Relaxed structures from a DFT study of Al(N(CH3)2)2Cp adsorbed on Al/Sc-terminated Al3Sc(111)

They can include metastable forms and reference structures, such as a clean host or a free molecule. Learned potentials proposed many of the starting structures, and made any amorphous part.

A slab (Al85C9H17N2Sc28), relaxed in rev-vdW-DF2 with the first 56 atoms held:
141
Lattice="15.3199 0 0 -7.66 13.2674 0 0 0 25" pbc="T T F"
Sc 0 0 6
Al 7.66 0 6
Al 2.736 0.948 6
Al 10.396 0.948 6
Sc 5.471 1.895 6
Al 13.131 1.895 6
Al 0.547 2.843 6
Al 8.207 2.843 6
Al 3.283 3.791 6
Sc 10.943 3.791 6
Al -1.641 4.738 6
Al 6.019 4.738 6
Sc 1.094 5.686 6
Al 8.754 5.686 6
Al -3.83 6.634 6
Al 3.83 6.634 6
Al -1.094 7.581 6
Sc 6.566 7.581 6
Al 1.641 8.529 6
Al 9.301 8.529 6
Sc -3.283 9.477 6
Al 4.377 9.477 6
Al -0.547 10.424 6
Al 7.113 10.424 6
Al -5.471 11.372 6
Sc 2.189 11.372 6
Al -2.736 12.32 6
Al 4.924 12.32 6
Al 6.019 0.316 8.364
Al 13.678 0.316 8.364
Al 1.094 1.264 8.364
Sc 8.754 1.264 8.364
Al 3.83 2.211 8.364
Al 11.49 2.211 8.364
Sc -1.094 3.159 8.364
Al 6.566 3.159 8.364
Al 1.641 4.107 8.364
Al 9.301 4.107 8.364
Sc 4.377 5.054 8.364
Al 12.037 5.054 8.364
Al -0.547 6.002 8.364
Al 7.113 6.002 8.364
Al 2.189 6.95 8.364
Sc 9.848 6.95 8.364
Al -2.736 7.897 8.364
Al 4.924 7.897 8.364
Sc 0 8.845 8.364
Al 7.66 8.845 8.364
Al -4.924 9.793 8.364
Al 2.736 9.793 8.364
Al -2.189 10.74 8.364
Sc 5.471 10.74 8.364
Al 0.547 11.688 8.364
Al 8.207 11.688 8.364
Sc -4.377 12.636 8.364
Al 3.283 12.636 8.364
Sc 12.046 0.614 10.745
Sc 2.193 2.541 10.711
Sc 7.659 4.422 10.72
Sc -2.187 6.322 10.722
Sc 3.28 8.207 10.71
Al 6.008 9.168 10.742
Sc -1.105 12.01 10.722
Al 4.343 0.61 10.784
Al -0.538 1.599 10.796
Al 7.153 1.574 10.783
Al 9.823 2.504 10.767
Al 4.919 3.501 10.772
Al 12.615 3.475 10.758
Al -0.022 4.401 10.783
Al 2.769 5.367 10.775
Al 10.386 5.401 10.772
Al 5.447 6.28 10.761
Al 0.535 7.3 10.776
Al 8.235 7.251 10.751
Al -4.389 8.192 10.764
Al -1.603 9.161 10.78
Al 1.078 10.103 10.805
Sc 8.745 10.099 10.767
Al 3.844 11.033 10.78
Al -3.849 11.093 10.771
Al 6.569 11.99 10.816
Al -6.021 12.96 10.813
Al 1.637 12.951 10.79
Sc 6.572 7.549 13.032
Sc 5.476 1.908 13.064
Al 13.125 1.997 13.137
Sc 10.941 3.807 13.053
Sc 1.098 5.701 13.064
Sc -3.273 9.484 13.06
Al 4.42 9.475 13.112
Al 4.977 12.264 13.134
Al 7.658 0.039 13.233
Al 2.767 0.972 13.221
Al 10.353 1.009 13.157
Al 0.542 2.895 13.223
Al 3.839 6.612 13.245
Al 9.348 8.412 13.154
Al 1.619 8.53 13.219
Al -0.544 10.411 13.248
Sc 2.209 11.39 13.217
Al -5.411 11.452 13.174
Sc -0.021 0.042 13.316
Al 8.209 2.836 13.267
Al 3.301 3.819 13.26
Al -1.63 4.743 13.269
Al 6.003 4.743 13.267
Al 8.763 5.679 13.261
Al -3.827 6.636 13.267
Al -1.082 7.61 13.262
Al -2.743 12.342 13.27
Al 7.245 10.331 13.435
H 7.102 8.006 15.536
N 7.174 10.132 15.545
H 1.477 11.829 15.514
Al 6.167 11.814 15.505
H 5.481 8.817 15.577
N 14.972 0.077 15.715
H 13.157 1.215 15.803
H -6.168 10.893 15.805
C 6.516 8.868 15.936
C 2.475 11.605 15.921
H 11.056 0.346 15.962
H -0.68 2.16 16.047
H -5.972 12.744 15.979
H 8.988 9.15 16.056
C 8.492 10.123 16.219
C 3.456 12.549 16.185
C 14.158 1.188 16.259
C 0.937 0.126 16.441
H 1.338 1.154 16.404
H 2.295 9.428 16.466
C 2.878 10.347 16.495
C 4.563 11.888 16.875
H 6.51 8.744 17.033
C 4.098 10.521 17.108
H 8.383 10.277 17.308
H 14.039 1.1 17.358
H -6.837 13.114 17.508
H 4.635 9.77 17.681
H 5.086 12.431 17.676

A slab (Al85C9H17N2Sc28), relaxed in rev-vdW-DF2 with the first 56 atoms held:
141
Lattice="15.3199 0 0 -7.66 13.2674 0 0 0 25" pbc="T T F"
Sc 0 0 6
Al 7.66 0 6
Al 2.736 0.948 6
Al 10.396 0.948 6
Sc 5.471 1.895 6
Al 13.131 1.895 6
Al 0.547 2.843 6
Al 8.207 2.843 6
Al 3.283 3.791 6
Sc 10.943 3.791 6
Al -1.641 4.738 6
Al 6.019 4.738 6
Sc 1.094 5.686 6
Al 8.754 5.686 6
Al -3.83 6.634 6
Al 3.83 6.634 6
Al -1.094 7.581 6
Sc 6.566 7.581 6
Al 1.641 8.529 6
Al 9.301 8.529 6
Sc -3.283 9.477 6
Al 4.377 9.477 6
Al -0.547 10.424 6
Al 7.113 10.424 6
Al -5.471 11.372 6
Sc 2.189 11.372 6
Al -2.736 12.32 6
Al 4.924 12.32 6
Al 6.019 0.316 8.364
Al 13.678 0.316 8.364
Al 1.094 1.264 8.364
Sc 8.754 1.264 8.364
Al 3.83 2.211 8.364
Al 11.49 2.211 8.364
Sc -1.094 3.159 8.364
Al 6.566 3.159 8.364
Al 1.641 4.107 8.364
Al 9.301 4.107 8.364
Sc 4.377 5.054 8.364
Al 12.037 5.054 8.364
Al -0.547 6.002 8.364
Al 7.113 6.002 8.364
Al 2.189 6.95 8.364
Sc 9.848 6.95 8.364
Al -2.736 7.897 8.364
Al 4.924 7.897 8.364
Sc 0 8.845 8.364
Al 7.66 8.845 8.364
Al -4.924 9.793 8.364
Al 2.736 9.793 8.364
Al -2.189 10.74 8.364
Sc 5.471 10.74 8.364
Al 0.547 11.688 8.364
Al 8.207 11.688 8.364
Sc -4.377 12.636 8.364
Al 3.283 12.636 8.364
Sc 12.036 0.632 10.715
Al -0.571 1.598 10.749
Sc 7.661 4.431 10.726
Sc -2.187 6.322 10.719
Sc 3.287 8.229 10.708
Sc 8.76 10.111 10.722
Sc -1.09 12.005 10.715
Al -5.993 12.942 10.742
Al 4.383 0.63 10.784
Al 7.128 1.58 10.809
Sc 2.16 2.527 10.773
Al 9.829 2.509 10.78
Al 4.923 3.49 10.784
Al 12.624 3.47 10.781
Al -0.007 4.436 10.809
Al 2.74 5.369 10.824
Al 10.391 5.401 10.776
Al 5.46 6.304 10.756
Al 0.552 7.282 10.804
Al 8.254 7.265 10.774
Al -4.391 8.197 10.779
Al -1.601 9.159 10.777
Al 6.018 9.2 10.768
Al 1.075 10.093 10.777
Al -3.838 11.1 10.785
Al 3.865 11.059 10.777
Al 6.545 11.973 10.757
Al 1.629 12.99 10.779
Sc 6.597 7.604 13.047
Sc 7.665 13.247 13.018
Al 2.757 0.864 13.078
Sc 10.954 3.8 13.066
Al 3.923 6.672 13.115
Sc -3.276 9.486 13.066
Sc 2.196 11.391 13.066
Al 7.682 0.02 13.243
Sc 5.466 1.918 13.235
Al 13.13 1.874 13.197
Al 8.251 2.83 13.208
Al 3.318 3.863 13.156
Al -1.623 4.728 13.173
Al 6.003 4.799 13.213
Al -1.086 7.654 13.208
Al 1.621 8.603 13.189
Al 4.943 12.3 13.248
Al 10.391 0.963 13.261
Sc 1.14 5.737 13.32
Al 8.779 5.713 13.271
Al -3.829 6.647 13.268
Al 9.325 8.518 13.261
Al 4.404 9.509 13.259
Al -0.543 10.436 13.264
Al 7.109 10.438 13.263
Al -5.452 11.376 13.254
Al -2.744 12.318 13.26
Al 0.42 2.819 13.526
Al 2.11 3.956 15.524
H 1.831 0.898 15.581
H 6.246 1.574 15.603
N 0.633 2.669 15.625
N 1.476 5.76 15.716
H 3.53 6.366 15.769
H 0.094 0.63 15.892
C 5.512 2.316 15.945
H -1.046 3.958 15.9
H -0.65 5.773 15.966
H 2.354 7.692 15.951
C 0.952 1.305 16.093
H 3.73 1.063 16.205
H 6.786 4.152 16.243
C 2.56 6.637 16.212
C 4.198 2.04 16.277
H 13.968 2.254 16.253
C -0.601 3.06 16.339
C 5.816 3.667 16.35
H 0.16 7.297 16.336
C 0.252 6.199 16.417
C 3.591 3.249 16.848
C 4.696 4.211 16.931
H 1.132 1.284 17.185
H 2.651 6.573 17.316
H -0.403 3.235 17.413
H 4.631 5.201 17.375
H 0.273 5.941 17.495
H 2.93 3.124 17.722

A slab (Al85C9H17N2Sc28), relaxed in rev-vdW-DF2 with the first 56 atoms held:
141
Lattice="15.3199 0 0 -7.66 13.2674 0 0 0 25" pbc="T T F"
Sc 0 0 6
Al 7.66 0 6
Al 2.736 0.948 6
Al 10.396 0.948 6
Sc 5.471 1.895 6
Al 13.131 1.895 6
Al 0.547 2.843 6
Al 8.207 2.843 6
Al 3.283 3.791 6
Sc 10.943 3.791 6
Al -1.641 4.738 6
Al 6.019 4.738 6
Sc 1.094 5.686 6
Al 8.754 5.686 6
Al -3.83 6.634 6
Al 3.83 6.634 6
Al -1.094 7.581 6
Sc 6.566 7.581 6
Al 1.641 8.529 6
Al 9.301 8.529 6
Sc -3.283 9.477 6
Al 4.377 9.477 6
Al -0.547 10.424 6
Al 7.113 10.424 6
Al -5.471 11.372 6
Sc 2.189 11.372 6
Al -2.736 12.32 6
Al 4.924 12.32 6
Al 6.019 0.316 8.364
Al 13.678 0.316 8.364
Al 1.094 1.264 8.364
Sc 8.754 1.264 8.364
Al 3.83 2.211 8.364
Al 11.49 2.211 8.364
Sc -1.094 3.159 8.364
Al 6.566 3.159 8.364
Al 1.641 4.107 8.364
Al 9.301 4.107 8.364
Sc 4.377 5.054 8.364
Al 12.037 5.054 8.364
Al -0.547 6.002 8.364
Al 7.113 6.002 8.364
Al 2.189 6.95 8.364
Sc 9.848 6.95 8.364
Al -2.736 7.897 8.364
Al 4.924 7.897 8.364
Sc 0 8.845 8.364
Al 7.66 8.845 8.364
Al -4.924 9.793 8.364
Al 2.736 9.793 8.364
Al -2.189 10.74 8.364
Sc 5.471 10.74 8.364
Al 0.547 11.688 8.364
Al 8.207 11.688 8.364
Sc -4.377 12.636 8.364
Al 3.283 12.636 8.364
Sc 12.037 0.638 10.722
Sc 2.188 2.519 10.706
Al 4.915 3.477 10.731
Sc -2.2 6.322 10.719
Sc 3.292 8.206 10.727
Sc 8.761 10.121 10.708
Sc -1.09 11.999 10.724
Al 4.354 0.588 10.754
Al -0.559 1.615 10.78
Al 7.146 1.567 10.755
Al 9.83 2.508 10.771
Al 12.62 3.474 10.782
Al -0.013 4.416 10.814
Sc 7.641 4.415 10.776
Al 2.745 5.355 10.785
Al 10.372 5.405 10.774
Al 5.465 6.307 10.83
Al 0.546 7.266 10.803
Al 8.201 7.271 10.816
Al -4.412 8.189 10.784
Al -1.6 9.151 10.784
Al 6.03 9.182 10.786
Al 1.071 10.079 10.773
Al -3.832 11.079 10.772
Al 3.858 11.061 10.752
Al 6.545 11.985 10.78
Al -5.984 12.947 10.774
Al 1.632 12.981 10.77
Sc 5.476 1.854 13.012
Sc 2.188 11.386 13.05
Sc 0.007 0.014 13.064
Al 3.344 3.782 13.087
Sc 10.945 3.796 13.065
Al 3.857 6.624 13.144
Sc -3.274 9.483 13.065
Al 4.372 9.585 13.114
Al 2.746 0.923 13.239
Al 8.233 2.735 13.197
Al 0.539 2.837 13.235
Al -1.645 4.72 13.238
Sc 1.119 5.687 13.24
Al 8.8 5.759 13.185
Al -1.09 7.608 13.227
Al 1.633 8.565 13.216
Al 9.335 8.552 13.216
Al 7.109 10.483 13.199
Al 10.392 0.951 13.267
Al 13.145 1.923 13.262
Al 11.479 6.65 13.268
Sc 6.548 7.639 13.306
Al -0.533 10.402 13.268
Al -5.449 11.397 13.257
Al -2.749 12.318 13.264
Al 4.934 12.326 13.265
Al 0.009 13.259 13.26
Al 6.107 4.633 13.52
Al 5.018 6.289 15.526
H 4.262 3.33 15.635
N 5.993 4.582 15.617
H 0.315 5.513 15.598
N 6.231 7.765 15.712
H 8.02 5.218 15.814
H 4.502 9.031 15.758
H 5.806 2.489 15.939
C 1.266 5.944 15.943
H 8.232 7.056 15.994
H 6.054 9.878 15.959
C 5.236 3.42 16.13
H 7.731 3.519 16.208
H 2.49 4.138 16.185
C 5.503 8.953 16.209
C 7.309 4.536 16.291
C 2.395 5.217 16.273
H 0.723 8.109 16.264
C 1.457 7.311 16.365
C 7.521 7.762 16.432
H 7.981 8.764 16.356
C 3.39 6.126 16.852
C 2.695 7.416 16.951
H 5.079 3.493 17.222
H 5.385 8.914 17.311
H 7.223 4.787 17.364
H 3.104 8.313 17.408
H 7.396 7.53 17.509
H 3.965 5.765 17.721

A slab (Al85C9H17N2Sc28), relaxed in rev-vdW-DF2 with the first 56 atoms held:
141
Lattice="15.3199 0 0 -7.66 13.2674 0 0 0 25" pbc="T T F"
Sc 0 0 6
Al 7.66 0 6
Al 2.736 0.948 6
Al 10.396 0.948 6
Sc 5.471 1.895 6
Al 13.131 1.895 6
Al 0.547 2.843 6
Al 8.207 2.843 6
Al 3.283 3.791 6
Sc 10.943 3.791 6
Al -1.641 4.738 6
Al 6.019 4.738 6
Sc 1.094 5.686 6
Al 8.754 5.686 6
Al -3.83 6.634 6
Al 3.83 6.634 6
Al -1.094 7.581 6
Sc 6.566 7.581 6
Al 1.641 8.529 6
Al 9.301 8.529 6
Sc -3.283 9.477 6
Al 4.377 9.477 6
Al -0.547 10.424 6
Al 7.113 10.424 6
Al -5.471 11.372 6
Sc 2.189 11.372 6
Al -2.736 12.32 6
Al 4.924 12.32 6
Al 6.019 0.316 8.364
Al 13.678 0.316 8.364
Al 1.094 1.264 8.364
Sc 8.754 1.264 8.364
Al 3.83 2.211 8.364
Al 11.49 2.211 8.364
Sc -1.094 3.159 8.364
Al 6.566 3.159 8.364
Al 1.641 4.107 8.364
Al 9.301 4.107 8.364
Sc 4.377 5.054 8.364
Al 12.037 5.054 8.364
Al -0.547 6.002 8.364
Al 7.113 6.002 8.364
Al 2.189 6.95 8.364
Sc 9.848 6.95 8.364
Al -2.736 7.897 8.364
Al 4.924 7.897 8.364
Sc 0 8.845 8.364
Al 7.66 8.845 8.364
Al -4.924 9.793 8.364
Al 2.736 9.793 8.364
Al -2.189 10.74 8.364
Sc 5.471 10.74 8.364
Al 0.547 11.688 8.364
Al 8.207 11.688 8.364
Sc -4.377 12.636 8.364
Al 3.283 12.636 8.364
Al 4.364 0.635 10.734
Sc 12.033 0.633 10.719
Sc 2.196 2.54 10.705
Al 4.919 3.529 10.75
Sc 7.66 4.431 10.722
Sc -2.183 6.306 10.707
Sc 3.28 8.223 10.728
Sc 8.764 10.116 10.727
Al -0.549 1.591 10.812
Al 7.149 1.586 10.755
Al 9.828 2.51 10.78
Al 12.623 3.459 10.777
Al -0.02 4.391 10.783
Al 2.766 5.378 10.774
Al 10.387 5.401 10.778
Al 5.452 6.306 10.769
Al 0.531 7.303 10.783
Al 8.237 7.26 10.756
Al -4.373 8.193 10.789
Al -1.646 9.164 10.814
Al 6.008 9.197 10.768
Al 1.062 10.088 10.778
Al -3.831 11.071 10.828
Al 3.871 11.053 10.784
Sc -1.11 12.023 10.777
Al 6.566 12.005 10.803
Al -6.001 12.965 10.785
Al 1.63 12.982 10.766
Sc 5.492 1.939 13.008
Sc 6.556 7.575 13.05
Al 2.793 0.939 13.085
Sc 10.954 3.784 13.066
Sc 1.103 5.683 13.066
Al 9.258 8.445 13.122
Sc 2.19 11.376 13.063
Al 7.727 0.101 13.197
Al 13.148 1.916 13.241
Al 0.552 2.856 13.246
Al 3.304 3.823 13.232
Al 11.468 6.592 13.19
Al -1.064 7.553 13.216
Al -0.527 10.352 13.179
Al 7.091 10.397 13.217
Al -5.439 11.372 13.153
Al 4.917 12.296 13.225
Sc -7.635 13.255 13.24
Al 10.395 0.957 13.262
Al 8.222 2.858 13.261
Al -1.623 4.711 13.255
Al 6.003 4.753 13.265
Al 8.769 5.693 13.267
Al 3.835 6.621 13.256
Al 1.628 8.528 13.276
Sc -3.312 9.437 13.306
Al 4.391 9.499 13.268
Al -2.619 12.396 13.52
Al -4.225 11.239 15.531
H 14.637 0.37 15.615
H 3.767 0.997 15.643
N -2.706 12.487 15.618
N -3.614 9.429 15.713
H 9.648 8.836 15.775
H -1.023 11.188 15.81
H 5.51 1.25 15.931
H 10.814 7.508 15.975
H -1.488 9.399 15.972
C 7.712 12.894 15.956
C 4.653 0.574 16.13
H 1.836 0.878 16.217
C -4.704 8.567 16.222
H 6.436 11.058 16.25
H -0.705 12.882 16.204
H -2.312 7.884 16.342
C -1.454 12.074 16.288
C -6.296 13.17 16.294
C -2.395 8.983 16.42
C 7.406 11.542 16.359
C 8.524 10.998 16.943
C -5.689 11.96 16.86
H 4.491 0.562 17.224
H -4.793 8.65 17.324
H 8.587 10.009 17.388
H -1.618 11.867 17.361
H -2.42 9.243 17.497
H -5.027 12.082 17.734
